Relaxed structures: Mg on GaP(110)

The contact is strained to fit the semiconductor's face, in one or more orientations, and the learned potential PET-MAD chose the terminations. DFT then relaxed each cell, with the semiconductor's middle held.

A periodic cell with two interfaces (Ga60Mg84P67), relaxed in r2SCAN:
211
Lattice="0 5.45 0 -19.2687 0 0 7.6017 -2.6905 42.6823" pbc="T T T"
Ga -17.342 2.725 0
Ga -13.488 2.725 0
Ga -9.634 2.725 0
Ga -5.781 2.725 0
Ga -1.927 2.725 0
P -15.415 4.088 0
P -11.561 4.088 0
P -7.708 4.088 0
P -3.854 4.088 0
P 0 4.088 0
Ga -15.415 0 1.927
Ga -11.561 0 1.927
Ga -7.708 0 1.927
Ga -3.854 0 1.927
Ga 0 0 1.927
P -17.342 1.362 1.927
P -13.488 1.362 1.927
P -9.634 1.362 1.927
P -5.781 1.362 1.927
P -1.927 1.362 1.927
Ga -17.342 2.725 3.854
Ga -13.488 2.725 3.854
Ga -9.634 2.725 3.854
Ga -5.781 2.725 3.854
Ga -1.927 2.725 3.854
P -15.415 4.088 3.854
P -11.561 4.088 3.854
P -7.707 4.088 3.854
P -3.854 4.088 3.854
P 0 4.088 3.854
Ga -15.412 -0.006 5.786
Ga -11.554 -0.027 5.82
Ga -7.723 -0.014 5.805
Ga -3.866 0.012 5.767
Ga -0.005 0.012 5.763
P -13.482 1.346 5.76
P -17.342 1.355 5.766
P -9.638 1.359 5.792
P -5.797 1.359 5.775
P -1.935 1.364 5.764
Ga -17.357 2.739 7.665
Ga -13.494 2.687 7.688
Ga -5.791 2.738 7.684
Ga -1.937 2.746 7.666
P -15.424 4.069 7.711
P -3.865 4.094 7.684
P -0.009 4.096 7.678
Ga -9.634 2.68 7.754
P -11.563 4.051 7.772
P -7.718 4.081 7.756
Ga -15.47 0.017 9.616
Ga -3.857 0.01 9.596
Ga -0.015 0.008 9.59
P -13.514 1.309 9.58
P -17.377 1.399 9.592
P -5.774 1.391 9.609
P -1.936 1.371 9.57
Ga -11.568 0.001 9.706
Ga -7.691 0.007 9.697
P -9.633 1.337 9.694
Mg -13.57 2.952 11.381
Ga -5.678 2.609 11.628
Ga -1.916 2.56 11.594
Ga 1.84 2.597 11.634
P -3.789 4.185 11.618
P -0.064 4.179 11.612
Mg -9.648 2.842 11.67
P -15.653 4.359 11.752
P -7.528 4.354 11.831
P -11.618 4.51 11.96
Mg -1.873 -0.012 13.246
Mg -5.514 0.031 13.276
Mg 1.754 0.042 13.252
Mg -13.749 0.052 13.373
Mg -9.529 -0.285 13.511
Mg -0.055 2.564 13.738
Mg -15.567 2.623 13.752
Mg -3.673 2.593 13.763
Mg -7.098 2.745 13.931
Mg -12.138 2.792 13.955
P -9.613 2.189 14.29
Mg -0.027 -0.882 15.998
Mg -16.025 -0.969 16.107
Mg -3.287 -0.95 16.061
Mg -1.722 1.756 16.133
Mg 1.683 1.751 16.122
Mg -14.3 1.606 16.227
Mg -4.995 1.632 16.235
Mg -6.435 4.344 16.305
Mg -11.179 1.345 16.377
Mg -8.114 1.364 16.371
Mg -9.661 4.051 16.407
Mg -12.868 4.31 16.377
Mg -1.645 -0.202 18.656
Mg 1.591 -0.212 18.661
Mg -3.281 2.538 18.734
Mg -0.022 2.523 18.663
Mg 3.238 2.512 18.745
Mg -14.46 -0.217 18.849
Mg -4.861 -0.204 18.796
Mg -8.073 -0.294 18.94
Mg -12.846 2.465 18.914
Mg -6.49 2.487 18.878
Mg -11.258 -0.296 18.98
Mg -9.671 2.408 18.967
Mg -0.041 -1.154 21.218
Mg 1.579 1.566 21.244
Mg 3.204 -1.161 21.324
Mg -3.237 -1.127 21.312
Mg -1.649 1.583 21.259
Mg -14.475 1.557 21.437
Mg -4.837 1.607 21.394
Mg -12.901 -1.13 21.548
Mg -9.666 -1.105 21.521
Mg -6.435 -1.102 21.458
Mg -11.286 1.622 21.515
Mg -8.052 1.621 21.501
Mg 1.547 -0.371 23.747
Mg -1.563 -0.298 23.846
Mg -0.028 2.373 23.79
Mg 3.101 2.421 23.868
Mg -3.186 2.486 23.905
Mg -4.749 -0.201 23.967
Mg -6.396 2.543 24.024
Mg -11.297 -0.177 24.07
Mg -8.031 -0.171 24.07
Mg -12.984 2.5 24.112
Mg -9.663 2.566 24.084
Mg -14.623 -0.236 24.211
Mg 1.682 1.119 26.318
Mg 0.247 -1.547 26.389
Mg -1.591 1.541 26.404
Mg -2.97 -1.175 26.469
Mg -12.866 -0.976 26.63
Mg -6.247 -0.978 26.583
Mg -4.727 1.742 26.584
Mg -9.617 -0.935 26.663
Mg -11.277 1.821 26.653
Mg -7.951 1.84 26.661
Mg 3.535 3.475 26.729
Mg 4.254 0.618 28.234
P 1.803 -0.564 28.374
Mg -0.698 0.062 28.744
Mg -4.095 -0.023 28.913
Mg -7.818 -0.081 28.992
Mg -11.441 -0.022 28.996
Mg 1.629 2.455 29.184
Mg -9.589 2.821 29.422
Mg -5.845 2.846 29.44
Mg -2.25 2.811 29.437
Mg -13.446 3.02 29.361
P 3.747 1.905 30.674
P -11.592 1.842 30.831
P -0.263 1.638 30.879
Mg 1.893 0.13 30.97
P -7.62 1.671 30.967
Ga -5.867 -0.078 31.07
Ga -2.101 -0.069 31.064
P -3.97 1.503 31.079
Mg -13.617 0.317 31.173
Mg -9.682 0.256 31.361
P 1.819 -1.324 32.986
P 5.682 -1.314 33.048
Ga -0.104 2.777 32.994
Ga 3.752 2.797 32.963
P -5.863 -1.279 33.105
P -2.022 -1.291 33.076
Ga -11.662 2.794 33.064
Ga -7.763 2.783 33.099
Ga -3.948 2.794 33.09
P -9.71 -1.372 33.16
Ga 1.825 0.011 34.928
P -0.091 1.405 34.934
P 3.749 1.386 34.9
Ga -9.732 0.018 35.032
Ga 5.665 0.006 34.981
Ga -5.865 0.061 35.028
Ga -2.016 0.062 34.999
P -11.671 1.368 34.959
P -7.8 1.386 34.995
P -3.943 1.417 34.998
P -9.744 -1.343 36.938
P -5.877 -1.331 36.92
P -2.015 -1.324 36.907
P 1.828 -1.321 36.888
P 5.666 -1.34 36.912
Ga -11.676 2.748 36.886
Ga 3.741 2.739 36.862
Ga -7.809 2.765 36.909
Ga -3.943 2.776 36.919
Ga -0.088 2.756 36.883
Ga -9.74 0.034 38.829
Ga -5.886 0.034 38.829
Ga -2.033 0.034 38.829
Ga 1.821 0.034 38.829
Ga 5.675 0.034 38.829
P -11.667 1.397 38.829
P -7.813 1.397 38.829
P -3.959 1.397 38.829
P -0.106 1.397 38.829
P 3.748 1.397 38.829
P -9.74 -1.328 40.755
P -5.886 -1.328 40.755
P -2.033 -1.328 40.755
P 1.821 -1.328 40.755
P 5.675 -1.328 40.755
Ga -11.667 2.759 40.755
Ga -7.813 2.759 40.755
Ga -3.959 2.759 40.755
Ga -0.106 2.759 40.755
Ga 3.748 2.759 40.755

A periodic cell with two interfaces (Ga51Mg61P57), relaxed in r2SCAN:
169
Lattice="0 5.45 0 -15.4149 0 0 -2.7071 -1.8125 42.2537" pbc="T T T"
Ga -13.488 2.725 0
Ga -9.634 2.725 0
Ga -5.781 2.725 0
Ga -1.927 2.725 0
P -11.561 4.088 0
P -7.707 4.088 0
P -3.854 4.088 0
P 0 4.088 0
Ga -15.415 0 1.927
Ga -11.561 0 1.927
Ga -7.707 0 1.927
Ga -3.854 0 1.927
P -13.488 1.362 1.927
P -9.634 1.362 1.927
P -5.781 1.362 1.927
P -1.927 1.362 1.927
Ga -13.488 2.725 3.854
Ga -9.634 2.725 3.854
Ga -5.781 2.725 3.854
Ga -1.927 2.725 3.854
P -15.415 4.088 3.854
P -11.561 4.088 3.854
P -7.707 4.088 3.854
P -3.854 4.088 3.854
Ga -15.419 -0.015 5.806
Ga -11.568 0.003 5.785
Ga -7.709 0.002 5.786
Ga -3.857 -0.014 5.805
P -1.93 1.349 5.765
P -13.496 1.358 5.764
P -9.638 1.36 5.771
P -5.781 1.357 5.762
Ga -13.491 2.709 7.689
Ga -9.643 2.749 7.671
Ga -5.793 2.708 7.686
Ga -1.935 2.693 7.691
P -15.426 4.063 7.748
P -11.568 4.09 7.716
P -7.716 4.089 7.718
P -3.859 4.062 7.745
Ga -11.552 0.033 9.627
Ga -7.741 0.034 9.629
P -13.49 1.345 9.589
P -5.801 1.342 9.584
P -9.647 1.426 9.611
P -1.939 1.373 9.625
Ga -15.426 0.036 9.657
Ga -3.866 0.034 9.653
Mg -13.541 2.914 11.47
Mg -5.77 2.909 11.465
Mg -1.937 2.986 11.507
Ga -9.651 2.663 11.634
P -11.465 4.341 11.747
P -7.838 4.347 11.755
P -15.399 4.58 11.941
P -3.899 4.566 11.929
Mg -9.658 0.115 13.202
Mg -13.371 0.078 13.389
Mg -5.914 0.108 13.351
Mg -1.952 0.235 13.406
Mg -11.523 2.632 13.747
Mg -7.78 2.626 13.736
Mg -15.435 2.837 13.899
Mg -3.868 2.813 13.875
Mg -9.655 1.663 16.128
Mg -8.111 4.398 16.148
Mg -6.483 1.536 16.182
Mg -12.816 1.554 16.209
Mg -1.943 4.086 16.231
Mg -11.204 4.411 16.151
Mg -14.261 4.225 16.326
Mg -5.037 4.215 16.294
Mg -15.849 1.366 16.401
Mg -3.439 1.356 16.361
Mg -9.652 -0.237 18.78
Mg -11.2 2.503 18.802
Mg -8.104 2.47 18.793
Mg -15.821 -0.303 18.945
Mg -6.579 -0.286 18.851
Mg -3.487 -0.338 18.89
Mg -12.732 -0.229 18.886
Mg -5.046 2.413 18.875
Mg -1.947 2.419 18.904
Mg -14.263 2.461 18.93
Mg -9.677 1.513 21.352
Mg -6.59 1.457 21.408
Mg -3.472 1.485 21.412
Mg -8.14 4.191 21.416
Mg -11.22 4.26 21.409
Mg -15.812 1.539 21.519
Mg -12.731 1.557 21.49
Mg -5.027 4.177 21.456
Mg -1.917 4.231 21.48
Mg -14.264 4.279 21.529
Mg -6.577 -0.513 24.007
Mg -9.699 -0.223 23.954
Mg -3.446 -0.243 23.983
Mg -5.075 2.248 24.004
Mg -8.084 2.263 23.98
Mg -11.12 2.526 24.054
Mg -2.031 2.506 24.11
Mg -15.809 -0.126 24.19
Mg -12.744 -0.111 24.169
Mg -14.28 2.593 24.172
P -6.594 3.073 26.091
Mg -9.067 3.723 26.382
Mg -4.093 3.697 26.413
Mg -16.123 3.55 26.595
Mg -12.417 3.573 26.558
Mg -6.645 0.627 26.859
Mg -2.491 0.979 26.992
Mg -14.181 0.987 27.063
Mg -10.621 0.995 27.059
P -4.584 -0.023 28.395
P -8.651 -0.162 28.515
P -15.993 -0.164 28.589
P -12.343 -0.324 28.719
Ga -14.23 3.537 28.704
Ga -10.469 3.557 28.71
Mg -6.549 3.757 28.677
Mg -2.647 3.868 28.971
Ga -8.5 0.941 30.646
Ga -4.626 0.924 30.642
Ga -16.145 0.943 30.727
Ga -12.332 0.96 30.735
P -14.246 2.337 30.74
P -10.41 2.33 30.722
P -6.556 2.262 30.651
P -2.683 2.231 30.769
P -16.184 -0.454 32.627
P -4.628 -0.479 32.565
P -12.328 -0.416 32.643
P -8.474 -0.442 32.574
Ga -6.559 3.61 32.584
Ga -10.405 3.675 32.649
Ga -2.697 3.612 32.655
Ga -14.248 3.674 32.671
Ga -8.474 0.913 34.52
Ga -4.635 0.899 34.505
P -6.554 2.278 34.533
Ga -16.191 0.92 34.551
Ga -12.328 0.936 34.57
P -14.26 2.281 34.567
P -10.398 2.286 34.552
P -2.708 2.268 34.577
P -16.195 -0.449 36.474
P -12.333 -0.449 36.478
P -8.479 -0.443 36.46
P -4.636 -0.445 36.458
Ga -14.266 3.646 36.486
Ga -10.401 3.643 36.48
Ga -6.555 3.634 36.468
Ga -2.712 3.642 36.485
Ga -16.195 0.913 38.4
Ga -12.341 0.913 38.4
Ga -8.488 0.913 38.4
Ga -4.634 0.913 38.4
P -14.268 2.275 38.4
P -10.415 2.275 38.4
P -6.561 2.275 38.4
P -2.707 2.275 38.4
P -16.195 -0.45 40.327
P -12.341 -0.45 40.327
P -8.488 -0.45 40.327
P -4.634 -0.45 40.327
Ga -14.268 3.638 40.327
Ga -10.415 3.638 40.327
Ga -6.561 3.638 40.327
Ga -2.707 3.638 40.327

A periodic cell with two interfaces (Ga64Mg84P71), relaxed in r2SCAN:
219
Lattice="-7.7075 5.45 0 -3.8537 -10.9 0 0.3008 2.2634 44.4321" pbc="T T T"
Ga -5.781 -8.175 0
P -7.707 -6.813 0
P -3.854 -6.812 0
Ga -9.634 -2.725 0
Ga -5.781 -2.725 0
Ga -1.927 -2.725 0
P -7.707 -1.363 0
P -3.854 -1.363 0
Ga -5.781 2.725 0
P -7.707 4.088 0
Ga -7.707 -5.45 1.927
Ga -3.854 -5.45 1.927
P -9.634 -4.088 1.927
P -5.781 -4.088 1.927
P -1.927 -4.088 1.927
Ga -7.707 0 1.927
Ga -3.854 0 1.927
P -5.781 1.362 1.927
P -1.927 1.362 1.927
Ga -7.707 5.45 1.927
Ga -5.781 -8.175 3.854
P -7.707 -6.813 3.854
P -3.854 -6.812 3.854
Ga -9.634 -2.725 3.854
Ga -5.781 -2.725 3.854
Ga -1.927 -2.725 3.854
P -7.707 -1.363 3.854
P -3.854 -1.363 3.854
Ga -5.781 2.725 3.854
P -7.707 4.087 3.854
Ga -3.858 -5.453 5.793
Ga -7.718 -5.446 5.779
P -9.649 -4.093 5.761
P -5.787 -4.088 5.776
P -1.933 -4.091 5.789
Ga -7.718 -0.004 5.784
Ga -3.845 0.007 5.77
P -5.786 1.352 5.758
P -1.92 1.366 5.776
Ga -7.715 5.434 5.795
Ga -5.78 -8.15 7.684
P -7.716 -6.825 7.695
P -3.851 -6.795 7.744
Ga -1.934 -2.752 7.734
Ga -9.656 -2.749 7.689
Ga -5.785 -2.694 7.679
P -7.738 -1.374 7.708
P -3.841 -1.368 7.684
Ga -5.796 2.71 7.674
P -7.731 4.071 7.739
Ga -7.694 -5.422 9.588
P -9.648 -4.138 9.562
P -5.786 -4.047 9.593
Ga -7.73 -0.02 9.639
Ga -3.854 0.025 9.568
P -5.803 1.324 9.575
P -1.951 1.422 9.619
Ga -3.879 -5.45 9.709
P -1.937 -4.081 9.711
Ga -7.749 5.48 9.651
Mg -5.799 3.098 11.277
Mg -9.645 -2.822 11.617
Ga -5.836 -2.82 11.61
Ga -1.893 -2.676 11.636
P -3.883 -1.29 11.56
Ga -5.862 -8.259 11.656
P -7.575 -6.494 11.72
P -7.657 -1.173 11.739
P -3.935 -6.645 11.789
P -7.882 4.438 11.813
Mg -5.73 0.288 12.65
Mg -5.739 -5.298 13.147
Mg -2.167 0.035 13.281
Mg -9.358 -5.372 13.544
Mg -9.677 -0.476 13.495
Mg -4.177 -8.461 13.849
Mg -3.938 2.648 13.758
Mg -7.553 -2.791 13.931
Mg -4.334 -2.474 13.917
Mg -7.122 2.858 13.9
P -1.924 -3.421 14.006
Mg -5.396 0.239 15.908
Mg -6.088 -6.195 16.129
Mg -7.628 5.362 16.093
Mg -3.231 -4.718 16.19
Mg -2.48 1.589 16.23
Mg -2.744 -1.539 16.27
Mg -5.193 3.49 16.295
Mg -8.61 -4.295 16.378
Mg -5.766 -2.97 16.45
Mg -8.282 -1.127 16.375
Mg -3.382 -7.821 16.5
Mg -8.02 1.951 16.477
Mg -7.866 -6.015 18.824
Mg -4.662 -1.415 18.834
Mg -1.759 -0.072 18.829
Mg -4.383 1.709 18.779
Mg -5.33 -7.824 18.855
Mg -4.989 -4.673 18.855
Mg -10.457 -4.202 18.871
Mg -2.157 -3.269 18.858
Mg -7.573 -2.815 18.935
Mg -10.108 -0.946 18.931
Mg -7.199 0.342 18.887
Mg -6.949 3.563 18.876
Mg -3.472 -7.958 21.428
Mg -6.028 -6.121 21.416
Mg -8.626 -4.316 21.429
Mg -2.831 -1.576 21.412
Mg -8.276 -1.127 21.449
Mg -5.403 0.226 21.42
Mg -2.534 1.587 21.409
Mg -5.097 3.397 21.405
Mg -7.656 5.222 21.434
Mg -3.17 -4.75 21.452
Mg -5.713 -2.958 21.471
Mg -7.973 2.046 21.45
Mg -7.863 -5.998 23.92
Mg -5.334 -7.842 23.976
Mg -10.438 -4.198 24.025
Mg -2.078 -3.26 24.004
Mg -7.537 -2.79 23.993
Mg -4.692 -1.496 24.037
Mg -10.135 -0.978 23.961
Mg -1.78 -0.088 23.981
Mg -7.248 0.375 24.024
Mg -4.398 1.684 23.97
Mg -6.967 3.549 24.027
Mg -5.03 -4.625 24.09
Mg -3.454 -7.88 26.437
Mg -5.073 3.517 26.401
Mg -3.116 -4.649 26.529
Mg -8.412 -4.339 26.471
Mg -2.782 -1.618 26.514
Mg -8.313 -1.195 26.536
Mg -2.727 1.474 26.492
Mg -5.975 -6.216 26.629
Mg -5.463 0.031 26.574
Mg -7.648 5.332 26.728
Mg -7.877 2.047 26.766
Mg -5.657 -3.014 27.714
Mg -9.639 -3.247 28.872
Mg -5.356 2.038 28.892
Mg -1.333 2.288 28.859
Mg -3.539 -5.931 29.094
Mg -7.782 -5.799 29.235
Mg -3.225 -0.28 29.322
Mg -7.439 -0.162 29.315
Mg -7.424 5.376 30.185
P -5.417 -1.33 30.488
P -5.556 -6.614 30.574
P -9.314 -1.329 30.653
Mg -3.642 -3.098 30.764
P -1.569 -1.687 30.811
Ga -7.462 2.205 30.755
Mg -7.324 -2.962 30.874
P -5.523 3.767 30.854
Mg -3.361 2.478 31.131
Mg -3.621 -8.073 31.399
Ga -5.475 -0.417 32.749
P -7.38 0.999 32.844
Ga -5.493 -5.783 32.88
P -7.422 -4.476 32.869
P -3.559 -4.478 32.86
Ga -1.63 -0.543 32.897
Ga -9.315 -0.332 32.863
P -3.507 0.852 32.946
Ga -5.431 5.003 32.925
P -7.409 6.306 32.916
P -5.489 -1.793 34.725
Ga -3.541 -8.628 34.824
P -5.478 -7.273 34.751
Ga -7.408 -3.161 34.804
Ga -3.567 -3.169 34.798
P -1.612 -1.851 34.838
P -9.332 -1.793 34.753
Ga -3.531 2.228 34.832
Ga -7.384 2.271 34.816
P -5.447 3.613 34.821
Ga -5.477 -5.906 36.698
P -7.399 -4.532 36.727
P -3.56 -4.538 36.723
Ga -5.474 -0.466 36.688
Ga -1.616 -0.46 36.734
Ga -9.339 -0.448 36.702
P -7.397 0.895 36.728
Ga -5.462 4.998 36.727
P -7.396 6.356 36.742
P -3.544 0.894 36.761
P -5.479 -7.266 38.64
P -9.33 -1.815 38.641
P -5.476 -1.818 38.64
Ga -7.402 2.261 38.649
Ga -3.549 -8.625 38.658
Ga -7.401 -3.18 38.653
Ga -3.555 -3.185 38.651
P -1.621 -1.828 38.659
Ga -3.549 2.269 38.663
P -5.477 3.629 38.654
Ga -5.48 -5.912 40.578
P -7.407 -4.549 40.578
P -3.553 -4.549 40.578
Ga -9.334 -0.462 40.578
Ga -5.48 -0.462 40.578
Ga -1.626 -0.462 40.578
P -7.407 0.901 40.578
P -3.553 0.901 40.578
Ga -5.48 4.988 40.578
P -7.407 6.351 40.578
Ga -3.553 -8.637 42.505
P -5.48 -7.274 42.505
Ga -7.407 -3.187 42.505
Ga -3.553 -3.187 42.505
P -9.334 -1.824 42.505
P -5.48 -1.824 42.505
P -1.626 -1.824 42.505
Ga -7.407 2.263 42.505
Ga -3.553 2.263 42.505
P -5.48 3.626 42.505

A periodic cell with two interfaces (Ga46Mg48P51), relaxed in r2SCAN:
145
Lattice="0 5.45 0 -15.4149 0 0 1.4329 -2.27 36.3311" pbc="T T T"
Ga -13.488 2.725 0
Ga -9.634 2.725 0
Ga -5.781 2.725 0
Ga -1.927 2.725 0
P -11.561 4.088 0
P -7.707 4.088 0
P -3.854 4.088 0
P 0 4.088 0
Ga -11.561 0 1.927
Ga -7.708 0 1.927
Ga -3.854 0 1.927
Ga 0 0 1.927
P -13.488 1.362 1.927
P -9.634 1.362 1.927
P -5.781 1.362 1.927
P -1.927 1.362 1.927
Ga -13.488 2.725 3.854
Ga -9.634 2.725 3.854
Ga -5.781 2.725 3.854
Ga -1.927 2.725 3.854
P -11.561 4.088 3.854
P -7.707 4.088 3.854
P -3.854 4.088 3.854
P 0 4.088 3.854
Ga -11.567 0.025 5.754
Ga -7.701 0.003 5.783
Ga -3.856 -0.023 5.814
Ga -0.016 0.002 5.784
P -13.498 1.367 5.777
P -9.634 1.366 5.775
P -5.778 1.359 5.776
P -1.937 1.361 5.781
Ga -5.786 2.691 7.726
Ga -1.936 2.687 7.739
Ga -13.49 2.767 7.678
Ga -9.648 2.765 7.673
P -11.568 4.122 7.672
P -7.714 4.081 7.705
P -0.01 4.084 7.708
P -3.86 4.06 7.754
Ga -7.754 0.029 9.602
Ga 0.023 0.031 9.606
Ga -11.57 0.055 9.566
P -5.808 1.318 9.63
P -13.483 1.426 9.615
P -9.658 1.427 9.61
Ga -3.868 -0.022 9.705
P -1.925 1.323 9.653
Ga -13.427 2.665 11.646
Ga -9.72 2.658 11.647
Mg -5.902 2.845 11.567
Mg -1.859 2.855 11.604
P -11.57 4.191 11.554
P -7.967 4.311 11.691
P 0.229 4.297 11.672
P -3.891 4.288 11.798
Mg -13.249 0.149 13.054
Mg -9.867 0.158 13.074
Mg -6.723 0.205 13.47
Mg -0.895 0.195 13.5
Mg -3.802 0.467 13.643
Mg -11.533 2.76 14.019
Mg -14.703 2.798 14.21
Mg -8.315 2.81 14.153
Mg -5.279 2.927 14.543
Mg -2.256 2.857 14.648
Mg -11.566 0.035 15.879
Mg -14.641 0.043 16.051
Mg -8.446 0.032 16.052
Mg -5.354 0.048 16.282
Mg -2.291 0.03 16.307
Mg -10.019 2.734 16.856
Mg -13.077 2.768 16.92
Mg -6.916 2.737 17.094
Mg -0.697 2.786 17.249
Mg -3.803 2.755 17.285
Mg -13.154 0.01 18.749
Mg -10.038 -0.03 18.792
Mg -6.908 -0.024 18.924
Mg -3.805 0.045 19.03
Mg -0.773 0.084 18.975
Mg -11.591 2.687 19.614
Mg -8.5 2.664 19.633
Mg -5.357 2.711 19.934
Mg 0.777 2.803 19.914
Mg -2.267 2.864 20.074
Mg -11.627 -0.091 21.473
Mg -8.478 -0.305 21.663
Mg -5.37 -0.009 21.661
Mg 0.779 0.167 21.68
Mg -2.28 0.274 21.927
Mg -10.051 2.273 22.182
Mg -7.12 2.501 22.363
Mg -12.931 2.938 22.489
Mg -4.131 3.05 22.934
Mg -0.552 3.105 22.947
Mg -10.206 -1.207 24.255
Mg -6.804 -0.732 24.371
P -2.351 2.194 24.51
P -14.048 2.145 24.566
Mg -4.097 0.476 24.66
Mg -0.472 0.465 24.651
P -6.262 1.952 24.711
Mg -11.801 1.215 24.914
Mg -8.749 1.442 24.995
P -8.275 -0.853 26.593
P -11.971 -0.829 26.571
Ga -13.983 3.302 26.625
P -4.363 -0.917 26.708
P -0.517 -0.869 26.728
Ga -10.165 3.062 26.748
Ga -2.408 3.195 26.692
Ga -6.269 3.171 26.789
P -13.949 1.852 28.549
Ga -12.043 0.447 28.592
Ga -8.216 0.443 28.617
Ga -4.33 0.442 28.622
Ga -0.472 0.481 28.621
P -2.417 1.813 28.61
P -10.125 1.811 28.702
P -6.285 1.788 28.657
P -12.064 -0.901 30.537
P -8.198 -0.913 30.546
P -0.478 -0.898 30.547
Ga -13.978 3.164 30.524
Ga -2.409 3.184 30.537
P -4.344 -0.908 30.555
Ga -10.136 3.203 30.586
Ga -6.269 3.184 30.565
Ga -12.055 0.455 32.477
Ga -8.201 0.455 32.477
Ga -4.348 0.455 32.477
Ga -0.494 0.455 32.477
P -13.982 1.817 32.477
P -10.128 1.817 32.477
P -6.275 1.817 32.477
P -2.421 1.817 32.477
P -12.055 -0.908 34.404
P -8.201 -0.908 34.404
P -4.348 -0.908 34.404
P -0.494 -0.908 34.404
Ga -13.982 3.18 34.404
Ga -10.128 3.18 34.404
Ga -6.275 3.18 34.404
Ga -2.421 3.18 34.404
